Relaxed structures from a DFT study of the reaction H* + H* → H2(g) (recombinative desorption) at neighbouring atoms of two dimers in one row (Si-H and Si-H) on otherwise clean Si0.25Ge0.75(001)-2×1, strained to the lattice of Si (−3.0%)

They can include metastable forms and reference structures, such as a clean host or a free molecule. Learned potentials proposed many of the starting structures, and made any amorphous part.

A slab (Ge84H34Si28), relaxed in r2SCAN+rVV10 with the first 64 atoms held:
146
Lattice="15.3748 0 0 0 15.3748 0 0 0 22.5" pbc="T T F"
H 1.922 0.773 6
H 5.766 0.773 6
H 9.609 0.773 6
H 13.453 0.773 6
H 1.922 3.07 6
H 5.766 3.07 6
H 9.609 3.07 6
H 13.453 3.07 6
H 1.922 4.617 6
H 9.609 4.617 6
H 13.453 4.617 6
H 5.766 4.654 6.033
H 1.922 6.914 6
H 5.766 6.877 6.033
H 9.609 6.914 6
H 13.453 6.914 6
H 1.922 8.461 6
H 5.766 8.461 6
H 9.609 8.461 6
H 13.453 8.498 6.033
H 13.453 10.72 6.033
H 1.922 10.758 6
H 5.766 10.758 6
H 9.609 10.758 6
H 1.922 12.342 6.033
H 5.766 12.342 6.033
H 9.609 12.305 6
H 13.453 12.305 6
H 1.922 14.564 6.033
H 5.766 14.564 6.033
H 9.609 14.601 6
H 13.453 14.601 6
Ge 1.922 1.922 7.026
Ge 5.766 1.922 7.026
Ge 9.609 1.922 7.026
Ge 13.453 1.922 7.026
Ge 1.922 5.766 7.026
Si 5.766 5.766 7.026
Ge 9.609 5.766 7.026
Ge 13.453 5.766 7.026
Ge 1.922 9.609 7.026
Ge 5.766 9.609 7.026
Ge 9.609 9.609 7.026
Si 13.453 9.609 7.026
Si 1.922 13.453 7.026
Si 5.766 13.453 7.026
Ge 9.609 13.453 7.026
Ge 13.453 13.453 7.026
Ge 0 1.922 8.456
Ge 3.844 1.922 8.456
Si 7.687 1.922 8.456
Ge 11.531 1.922 8.456
Ge 0 5.766 8.456
Si 3.844 5.766 8.456
Ge 7.687 5.766 8.456
Ge 11.531 5.766 8.456
Ge 0 9.609 8.456
Ge 3.844 9.609 8.456
Ge 7.687 9.609 8.456
Si 11.531 9.609 8.456
Ge 0 13.453 8.456
Ge 3.844 13.453 8.456
Si 7.687 13.453 8.456
Ge 11.531 13.453 8.456
Si 7.663 0.001 9.795
Si 11.565 11.504 9.818
Ge 3.859 0.002 9.906
Ge 11.605 -0.001 9.916
Si 15.349 -0.001 9.873
Ge 7.625 3.816 9.885
Ge 11.535 3.84 9.912
Ge 15.298 3.846 9.906
Ge 3.868 3.878 9.874
Ge 0.026 7.69 9.914
Ge 3.878 7.659 9.888
Ge 7.686 7.686 9.899
Ge 11.59 7.713 9.879
Ge 3.833 11.529 9.902
Si 15.369 11.529 9.855
Ge 7.643 11.558 9.861
Ge 1.898 3.868 11.238
Si 1.877 11.505 11.211
Ge 9.64 11.493 11.176
Ge 9.572 15.313 11.192
Si 1.886 15.361 11.191
Ge 5.827 0.009 11.348
Ge 9.568 3.831 11.279
Si 1.962 7.723 11.257
Ge 9.648 7.709 11.274
Ge 13.455 11.528 11.286
Si 13.513 0.01 11.366
Ge 5.742 3.868 11.432
Ge 5.793 7.69 11.406
Ge 13.486 7.689 11.403
Ge 5.75 11.543 11.392
Ge 13.407 3.819 11.451
Si 9.601 13.395 12.549
Ge 1.914 1.884 12.595
Si 1.934 9.63 12.576
Si 9.633 9.636 12.616
Ge 1.926 13.443 12.58
Ge 9.581 1.851 12.664
Ge 1.921 5.813 12.668
Ge 9.596 5.766 12.696
Si 13.456 1.856 12.835
Ge 13.44 13.456 12.813
Ge 5.735 1.912 12.887
Ge 5.817 5.795 12.94
Ge 13.478 5.775 12.932
Ge 5.813 9.626 12.882
Ge 13.441 9.648 12.867
Ge 5.775 13.477 12.873
Ge 11.377 13.325 14.1
Si 7.837 13.411 14.087
Ge 11.49 1.712 14.202
Si 3.718 1.794 14.172
Ge 0.033 2.034 14.198
Ge 3.75 9.529 14.166
Ge 0.121 9.686 14.165
Ge 7.866 9.665 14.192
Ge 11.4 9.768 14.172
Ge 0.061 13.277 14.216
Si 3.757 13.648 14.162
Ge 7.719 2.04 14.331
Si 0.093 5.645 14.258
Ge 7.819 5.787 14.341
Ge 3.795 5.933 14.295
Ge 11.464 6.042 14.28
Si 8.737 0.003 14.968
Ge 2.865 3.841 15.027
Si 0.99 7.642 14.951
Ge 2.882 11.617 14.998
Ge 0.977 15.352 15.031
Ge 10.533 3.866 15.054
Si 8.488 7.768 15.528
Si 8.5 11.614 15.465
Ge 3.357 0.024 15.816
Ge 0.498 3.844 15.859
Ge 3.238 7.772 15.886
Ge 0.54 11.477 15.884
Ge 10.984 15.22 15.891
Ge 8.219 3.886 15.952
Ge 10.942 7.882 15.989
Ge 10.947 11.595 15.967
H 7.688 11.648 16.719
H 7.737 7.84 16.819

A slab (Ge84H34Si28), relaxed in r2SCAN+rVV10 with the first 64 atoms held:
146
Lattice="15.3748 0 0 0 15.3748 0 0 0 25" pbc="T T F"
H 1.922 0.773 6
H 5.766 0.773 6
H 9.609 0.773 6
H 13.453 0.773 6
H 1.922 3.07 6
H 5.766 3.07 6
H 9.609 3.07 6
H 13.453 3.07 6
H 1.922 4.617 6
H 9.609 4.617 6
H 13.453 4.617 6
H 5.766 4.654 6.033
H 1.922 6.914 6
H 5.766 6.877 6.033
H 9.609 6.914 6
H 13.453 6.914 6
H 1.922 8.461 6
H 5.766 8.461 6
H 9.609 8.461 6
H 13.453 8.498 6.033
H 13.453 10.72 6.033
H 1.922 10.758 6
H 5.766 10.758 6
H 9.609 10.758 6
H 1.922 12.342 6.033
H 5.766 12.342 6.033
H 9.609 12.305 6
H 13.453 12.305 6
H 1.922 14.564 6.033
H 5.766 14.564 6.033
H 9.609 14.601 6
H 13.453 14.601 6
Ge 1.922 1.922 7.026
Ge 5.766 1.922 7.026
Ge 9.609 1.922 7.026
Ge 13.453 1.922 7.026
Ge 1.922 5.766 7.026
Si 5.766 5.766 7.026
Ge 9.609 5.766 7.026
Ge 13.453 5.766 7.026
Ge 1.922 9.609 7.026
Ge 5.766 9.609 7.026
Ge 9.609 9.609 7.026
Si 13.453 9.609 7.026
Si 1.922 13.453 7.026
Si 5.766 13.453 7.026
Ge 9.609 13.453 7.026
Ge 13.453 13.453 7.026
Ge 0 1.922 8.456
Ge 3.844 1.922 8.456
Si 7.687 1.922 8.456
Ge 11.531 1.922 8.456
Ge 0 5.766 8.456
Si 3.844 5.766 8.456
Ge 7.687 5.766 8.456
Ge 11.531 5.766 8.456
Ge 0 9.609 8.456
Ge 3.844 9.609 8.456
Ge 7.687 9.609 8.456
Si 11.531 9.609 8.456
Ge 0 13.453 8.456
Ge 3.844 13.453 8.456
Si 7.687 13.453 8.456
Ge 11.531 13.453 8.456
Si 7.663 0.001 9.796
Si 11.565 11.504 9.818
Ge 3.858 0.002 9.906
Ge 11.605 -0.001 9.917
Si 15.35 -0.001 9.874
Ge 7.625 3.816 9.885
Ge 11.532 3.841 9.913
Ge 15.297 3.846 9.905
Ge 3.867 3.879 9.874
Ge 0.028 7.691 9.914
Ge 3.879 7.659 9.889
Ge 7.686 7.685 9.899
Ge 11.591 7.713 9.879
Ge 3.834 11.529 9.903
Si 15.369 11.529 9.855
Ge 7.643 11.557 9.861
Ge 1.899 3.869 11.237
Si 1.877 11.506 11.211
Ge 9.64 11.49 11.176
Ge 9.572 15.311 11.192
Si 1.886 15.361 11.193
Ge 5.827 0.009 11.35
Ge 9.566 3.829 11.282
Si 1.964 7.723 11.256
Ge 9.649 7.707 11.273
Ge 13.455 11.529 11.286
Si 13.514 0.011 11.366
Ge 5.742 3.868 11.431
Ge 5.794 7.69 11.406
Ge 13.487 7.688 11.402
Ge 5.751 11.544 11.393
Ge 13.406 3.82 11.451
Si 9.603 13.392 12.545
Ge 1.912 1.887 12.591
Si 1.933 9.63 12.576
Si 9.632 9.633 12.615
Ge 1.926 13.442 12.582
Ge 9.578 1.848 12.667
Ge 1.92 5.814 12.667
Ge 9.595 5.767 12.697
Si 13.455 1.857 12.835
Ge 13.441 13.456 12.812
Ge 5.732 1.913 12.888
Ge 5.816 5.793 12.94
Ge 13.479 5.775 12.933
Ge 5.814 9.626 12.882
Ge 13.439 9.648 12.867
Ge 5.777 13.477 12.873
Ge 11.378 13.323 14.096
Si 7.841 13.416 14.083
Ge 11.489 1.714 14.203
Si 3.714 1.792 14.171
Ge 0.033 2.033 14.194
Ge 3.751 9.526 14.163
Ge 0.119 9.684 14.163
Ge 7.867 9.667 14.194
Ge 11.397 9.761 14.172
Ge 0.06 13.274 14.22
Si 3.76 13.648 14.164
Ge 7.713 2.043 14.336
Si 0.094 5.645 14.258
Ge 7.817 5.792 14.341
Ge 3.795 5.931 14.296
Ge 11.465 6.044 14.279
Si 8.738 0.01 14.966
Ge 2.864 3.84 15.029
Si 0.99 7.642 14.952
Ge 2.884 11.614 14.994
Ge 0.975 15.35 15.031
Ge 10.533 3.869 15.051
Si 8.491 7.768 15.529
Si 8.499 11.619 15.463
Ge 3.353 0.023 15.816
Ge 0.497 3.842 15.855
Ge 3.238 7.77 15.885
Ge 0.543 11.472 15.886
Ge 10.984 15.219 15.886
Ge 8.221 3.891 15.952
Ge 10.944 7.879 15.993
Ge 10.947 11.599 15.962
H 7.686 11.655 16.716
H 7.736 7.844 16.818

A slab (Ge84H36Si28), relaxed in r2SCAN+rVV10 with the first 64 atoms held:
148
Lattice="15.3748 0 0 0 15.3748 0 0 0 25" pbc="T T F"
H 1.922 0.773 6
H 5.766 0.773 6
H 9.609 0.773 6
H 13.453 0.773 6
H 1.922 3.07 6
H 5.766 3.07 6
H 9.609 3.07 6
H 13.453 3.07 6
H 1.922 4.617 6
H 9.609 4.617 6
H 13.453 4.617 6
H 5.766 4.654 6.033
H 1.922 6.914 6
H 5.766 6.877 6.033
H 9.609 6.914 6
H 13.453 6.914 6
H 1.922 8.461 6
H 5.766 8.461 6
H 9.609 8.461 6
H 13.453 8.498 6.033
H 13.453 10.72 6.033
H 1.922 10.758 6
H 5.766 10.758 6
H 9.609 10.758 6
H 1.922 12.342 6.033
H 5.766 12.342 6.033
H 9.609 12.305 6
H 13.453 12.305 6
H 1.922 14.564 6.033
H 5.766 14.564 6.033
H 9.609 14.601 6
H 13.453 14.601 6
Ge 1.922 1.922 7.026
Ge 5.766 1.922 7.026
Ge 9.609 1.922 7.026
Ge 13.453 1.922 7.026
Ge 1.922 5.766 7.026
Si 5.766 5.766 7.026
Ge 9.609 5.766 7.026
Ge 13.453 5.766 7.026
Ge 1.922 9.609 7.026
Ge 5.766 9.609 7.026
Ge 9.609 9.609 7.026
Si 13.453 9.609 7.026
Si 1.922 13.453 7.026
Si 5.766 13.453 7.026
Ge 9.609 13.453 7.026
Ge 13.453 13.453 7.026
Ge 0 1.922 8.456
Ge 3.844 1.922 8.456
Si 7.687 1.922 8.456
Ge 11.531 1.922 8.456
Ge 0 5.766 8.456
Si 3.844 5.766 8.456
Ge 7.687 5.766 8.456
Ge 11.531 5.766 8.456
Ge 0 9.609 8.456
Ge 3.844 9.609 8.456
Ge 7.687 9.609 8.456
Si 11.531 9.609 8.456
Ge 0 13.453 8.456
Ge 3.844 13.453 8.456
Si 7.687 13.453 8.456
Ge 11.531 13.453 8.456
Si 7.665 0.003 9.797
Si 11.562 11.504 9.817
Ge 3.859 0.003 9.904
Ge 11.605 0.001 9.915
Si 15.348 0.002 9.87
Ge 7.623 3.817 9.882
Ge 11.534 3.84 9.908
Ge 15.303 3.844 9.896
Ge 3.865 3.877 9.87
Ge 0.024 7.685 9.908
Ge 3.872 7.657 9.884
Ge 7.68 7.684 9.898
Ge 11.584 7.711 9.874
Ge 3.831 11.53 9.899
Si 15.359 11.531 9.86
Ge 7.658 11.559 9.874
Ge 1.898 3.867 11.235
Si 1.874 11.508 11.207
Ge 9.655 11.507 11.209
Ge 9.572 15.326 11.196
Si 1.885 15.362 11.187
Ge 5.825 0.013 11.346
Ge 9.564 3.825 11.274
Si 1.958 7.72 11.254
Ge 9.64 7.708 11.272
Ge 13.442 11.539 11.298
Si 13.518 0.019 11.365
Ge 13.419 3.806 11.433
Ge 5.736 3.86 11.424
Ge 5.784 7.681 11.399
Ge 13.484 7.682 11.393
Ge 5.75 11.55 11.387
Ge 1.909 1.884 12.592
Si 1.929 9.63 12.567
Si 9.623 9.625 12.62
Ge 1.924 13.444 12.577
Si 9.618 13.424 12.57
Ge 9.571 1.86 12.675
Ge 1.926 5.813 12.667
Ge 9.598 5.761 12.68
Si 13.45 1.866 12.826
Ge 13.467 9.633 12.829
Ge 13.44 13.476 12.799
Ge 5.73 1.913 12.882
Ge 5.807 5.782 12.923
Ge 13.518 5.757 12.893
Ge 5.78 9.622 12.854
Ge 5.765 13.483 12.864
Si 7.823 13.454 14.082
Ge 11.399 13.57 14.134
Si 3.714 1.795 14.165
Ge 11.493 1.758 14.211
Ge 0.027 2.027 14.191
Ge 11.502 5.803 14.245
Ge 3.737 9.531 14.161
Ge 11.431 9.637 14.151
Ge 0.123 9.675 14.158
Ge 7.82 9.654 14.17
Ge 0.054 13.277 14.206
Si 3.755 13.657 14.162
Ge 7.7 2.037 14.339
Si 0.1 5.628 14.262
Ge 7.81 5.722 14.315
Ge 3.798 5.928 14.294
Si 0.991 7.63 14.943
Si 8.729 0.031 14.97
Ge 2.863 3.838 15.026
Ge 2.876 11.624 14.988
Ge 0.971 15.347 15.027
Ge 10.548 3.782 15.1
Si 8.411 11.612 15.4
Ge 10.84 11.602 15.42
Si 8.369 7.731 15.464
Ge 10.798 7.739 15.509
Ge 3.351 0.031 15.813
Ge 0.497 3.829 15.858
Ge 3.238 7.769 15.881
Ge 0.534 11.474 15.869
Ge 11.002 15.328 15.853
Ge 8.195 3.87 15.961
H 7.808 11.641 16.763
H 11.408 11.608 16.847
H 7.828 7.798 16.853
H 11.408 7.769 16.917

A slab (Ge84H34Si28), relaxed in r2SCAN+rVV10 with the first 64 atoms held:
146
Lattice="15.3748 0 0 0 15.3748 0 0 0 25" pbc="T T F"
H 1.922 0.773 6
H 5.766 0.773 6
H 9.609 0.773 6
H 13.453 0.773 6
H 1.922 3.07 6
H 5.766 3.07 6
H 9.609 3.07 6
H 13.453 3.07 6
H 1.922 4.617 6
H 9.609 4.617 6
H 13.453 4.617 6
H 5.766 4.654 6.033
H 1.922 6.914 6
H 5.766 6.877 6.033
H 9.609 6.914 6
H 13.453 6.914 6
H 1.922 8.461 6
H 5.766 8.461 6
H 9.609 8.461 6
H 13.453 8.498 6.033
H 13.453 10.72 6.033
H 1.922 10.758 6
H 5.766 10.758 6
H 9.609 10.758 6
H 1.922 12.342 6.033
H 5.766 12.342 6.033
H 9.609 12.305 6
H 13.453 12.305 6
H 1.922 14.564 6.033
H 5.766 14.564 6.033
H 9.609 14.601 6
H 13.453 14.601 6
Ge 1.922 1.922 7.026
Ge 5.766 1.922 7.026
Ge 9.609 1.922 7.026
Ge 13.453 1.922 7.026
Ge 1.922 5.766 7.026
Si 5.766 5.766 7.026
Ge 9.609 5.766 7.026
Ge 13.453 5.766 7.026
Ge 1.922 9.609 7.026
Ge 5.766 9.609 7.026
Ge 9.609 9.609 7.026
Si 13.453 9.609 7.026
Si 1.922 13.453 7.026
Si 5.766 13.453 7.026
Ge 9.609 13.453 7.026
Ge 13.453 13.453 7.026
Ge 0 1.922 8.456
Ge 3.844 1.922 8.456
Si 7.687 1.922 8.456
Ge 11.531 1.922 8.456
Ge 0 5.766 8.456
Si 3.844 5.766 8.456
Ge 7.687 5.766 8.456
Ge 11.531 5.766 8.456
Ge 0 9.609 8.456
Ge 3.844 9.609 8.456
Ge 7.687 9.609 8.456
Si 11.531 9.609 8.456
Ge 0 13.453 8.456
Ge 3.844 13.453 8.456
Si 7.687 13.453 8.456
Ge 11.531 13.453 8.456
Si 7.659 0.001 9.793
Si 11.561 11.503 9.816
Ge 3.855 0.004 9.9
Ge 11.608 0 9.911
Si 15.354 0.005 9.862
Ge 7.617 3.817 9.883
Ge 11.528 3.839 9.911
Ge 15.292 3.846 9.901
Ge 3.86 3.878 9.872
Ge 0.034 7.683 9.905
Ge 3.88 7.656 9.883
Ge 7.696 7.69 9.912
Ge 11.594 7.712 9.88
Ge 3.831 11.529 9.897
Si 15.358 11.528 9.86
Ge 7.655 11.557 9.876
Ge 1.891 3.869 11.235
Si 1.875 11.504 11.205
Ge 9.656 11.492 11.212
Ge 9.571 15.334 11.186
Si 1.884 15.363 11.186
Ge 5.817 0.022 11.338
Si 13.527 0.035 11.347
Ge 9.557 3.831 11.277
Si 1.965 7.718 11.252
Ge 9.666 7.701 11.301
Ge 13.437 11.525 11.296
Ge 13.407 3.817 11.444
Ge 5.731 3.87 11.425
Ge 5.788 7.674 11.4
Ge 13.501 7.661 11.389
Ge 5.746 11.544 11.39
Ge 1.902 1.884 12.592
Si 1.929 9.628 12.565
Ge 1.92 13.442 12.57
Si 9.591 13.418 12.558
Ge 9.565 1.854 12.671
Ge 1.921 5.813 12.67
Ge 9.604 5.751 12.714
Si 9.617 9.638 12.669
Si 13.443 1.867 12.823
Ge 13.463 9.614 12.821
Ge 5.739 13.49 12.847
Ge 13.474 13.485 12.757
Ge 5.721 1.92 12.875
Ge 5.816 5.786 12.938
Ge 13.476 5.758 12.923
Ge 5.771 9.614 12.856
Ge 0.121 9.666 14.149
Si 7.787 13.476 14.065
Ge 11.443 13.643 14.087
Si 3.708 1.8 14.163
Ge 11.482 1.783 14.201
Ge 0.018 2.035 14.19
Ge 11.479 9.392 14.217
Ge 3.731 9.525 14.166
Ge 7.793 9.599 14.197
Ge 0.058 13.281 14.201
Si 3.742 13.656 14.161
Ge 7.685 2.07 14.331
Si 0.085 5.631 14.255
Ge 7.814 5.761 14.337
Ge 3.797 5.932 14.295
Ge 11.482 5.932 14.317
Si 8.693 0.055 14.948
Si 0.985 7.625 14.946
Ge 2.858 3.843 15.024
Ge 10.757 11.536 14.965
Ge 2.869 11.619 14.983
Ge 0.967 15.357 15.021
Ge 10.579 3.845 15.065
Si 8.361 11.609 15.343
Si 8.464 7.729 15.514
Ge 3.346 0.033 15.811
Ge 0.493 3.836 15.855
Ge 8.23 3.884 15.946
Ge 3.231 7.766 15.887
Ge 0.523 11.47 15.859
Ge 10.968 15.349 15.852
Ge 10.942 7.714 15.963
H 7.751 7.798 16.827
H 7.986 11.669 16.784

A slab (Ge84H34Si28), relaxed in r2SCAN+rVV10 with the first 64 atoms held:
146
Lattice="15.3748 0 0 0 15.3748 0 0 0 25" pbc="T T F"
H 1.922 0.773 6
H 5.766 0.773 6
H 9.609 0.773 6
H 13.453 0.773 6
H 1.922 3.07 6
H 5.766 3.07 6
H 9.609 3.07 6
H 13.453 3.07 6
H 1.922 4.617 6
H 9.609 4.617 6
H 13.453 4.617 6
H 5.766 4.654 6.033
H 1.922 6.914 6
H 5.766 6.877 6.033
H 9.609 6.914 6
H 13.453 6.914 6
H 1.922 8.461 6
H 5.766 8.461 6
H 9.609 8.461 6
H 13.453 8.498 6.033
H 13.453 10.72 6.033
H 1.922 10.758 6
H 5.766 10.758 6
H 9.609 10.758 6
H 1.922 12.342 6.033
H 5.766 12.342 6.033
H 9.609 12.305 6
H 13.453 12.305 6
H 1.922 14.564 6.033
H 5.766 14.564 6.033
H 9.609 14.601 6
H 13.453 14.601 6
Ge 1.922 1.922 7.026
Ge 5.766 1.922 7.026
Ge 9.609 1.922 7.026
Ge 13.453 1.922 7.026
Ge 1.922 5.766 7.026
Si 5.766 5.766 7.026
Ge 9.609 5.766 7.026
Ge 13.453 5.766 7.026
Ge 1.922 9.609 7.026
Ge 5.766 9.609 7.026
Ge 9.609 9.609 7.026
Si 13.453 9.609 7.026
Si 1.922 13.453 7.026
Si 5.766 13.453 7.026
Ge 9.609 13.453 7.026
Ge 13.453 13.453 7.026
Ge 0 1.922 8.456
Ge 3.844 1.922 8.456
Si 7.687 1.922 8.456
Ge 11.531 1.922 8.456
Ge 0 5.766 8.456
Si 3.844 5.766 8.456
Ge 7.687 5.766 8.456
Ge 11.531 5.766 8.456
Ge 0 9.609 8.456
Ge 3.844 9.609 8.456
Ge 7.687 9.609 8.456
Si 11.531 9.609 8.456
Ge 0 13.453 8.456
Ge 3.844 13.453 8.456
Si 7.687 13.453 8.456
Ge 11.531 13.453 8.456
Si 7.661 0.003 9.793
Si 11.561 11.502 9.821
Ge 3.856 0.003 9.902
Ge 11.604 0 9.915
Si 15.349 0.003 9.868
Ge 7.619 3.817 9.88
Ge 11.533 3.84 9.908
Ge 15.303 3.845 9.895
Ge 3.863 3.877 9.869
Ge 0.026 7.685 9.907
Ge 3.874 7.657 9.883
Ge 7.684 7.686 9.903
Ge 11.582 7.711 9.878
Ge 3.833 11.531 9.898
Si 15.359 11.531 9.86
Ge 7.663 11.557 9.881
Ge 1.897 3.868 11.236
Si 1.875 11.509 11.206
Ge 9.662 11.498 11.227
Ge 9.568 15.319 11.192
Si 1.884 15.362 11.187
Ge 5.821 0.016 11.341
Ge 9.562 3.823 11.27
Si 1.959 7.721 11.253
Ge 9.645 7.712 11.288
Ge 13.442 11.541 11.298
Si 13.519 0.022 11.359
Ge 13.419 3.805 11.43
Ge 5.732 3.859 11.42
Ge 5.783 7.68 11.399
Ge 13.486 7.68 11.39
Ge 5.749 11.552 11.389
Ge 1.908 1.885 12.591
Si 1.93 9.631 12.564
Ge 1.923 13.444 12.577
Si 9.615 13.419 12.578
Ge 9.568 1.854 12.665
Ge 1.925 5.814 12.668
Ge 9.589 5.758 12.686
Si 9.612 9.622 12.66
Si 13.45 1.866 12.822
Ge 13.472 9.632 12.825
Ge 13.442 13.481 12.794
Ge 5.729 1.913 12.879
Ge 5.802 5.779 12.922
Ge 13.521 5.756 12.889
Ge 5.771 9.623 12.853
Ge 5.761 13.489 12.861
Si 7.813 13.454 14.083
Ge 11.409 13.591 14.133
Si 3.714 1.797 14.165
Ge 11.489 1.764 14.197
Ge 0.026 2.027 14.189
Ge 11.511 5.812 14.244
Ge 3.732 9.534 14.161
Ge 11.459 9.631 14.176
Ge 0.125 9.675 14.154
Ge 7.794 9.654 14.192
Ge 0.054 13.277 14.204
Si 3.753 13.658 14.162
Ge 7.7 2.038 14.331
Si 0.099 5.627 14.262
Ge 7.798 5.716 14.317
Ge 3.796 5.931 14.295
Si 0.989 7.629 14.942
Si 8.729 0.031 14.961
Ge 2.862 3.84 15.024
Ge 2.874 11.627 14.989
Ge 0.971 15.347 15.024
Ge 10.553 3.791 15.082
Si 8.402 11.615 15.4
Ge 10.843 11.615 15.412
Si 8.351 7.724 15.465
Ge 10.802 7.733 15.532
Ge 3.35 0.033 15.812
Ge 0.496 3.828 15.857
Ge 3.235 7.772 15.881
Ge 0.53 11.474 15.868
Ge 11.001 15.345 15.851
Ge 8.202 3.863 15.959
H 7.802 11.656 16.764
H 7.807 7.777 16.853
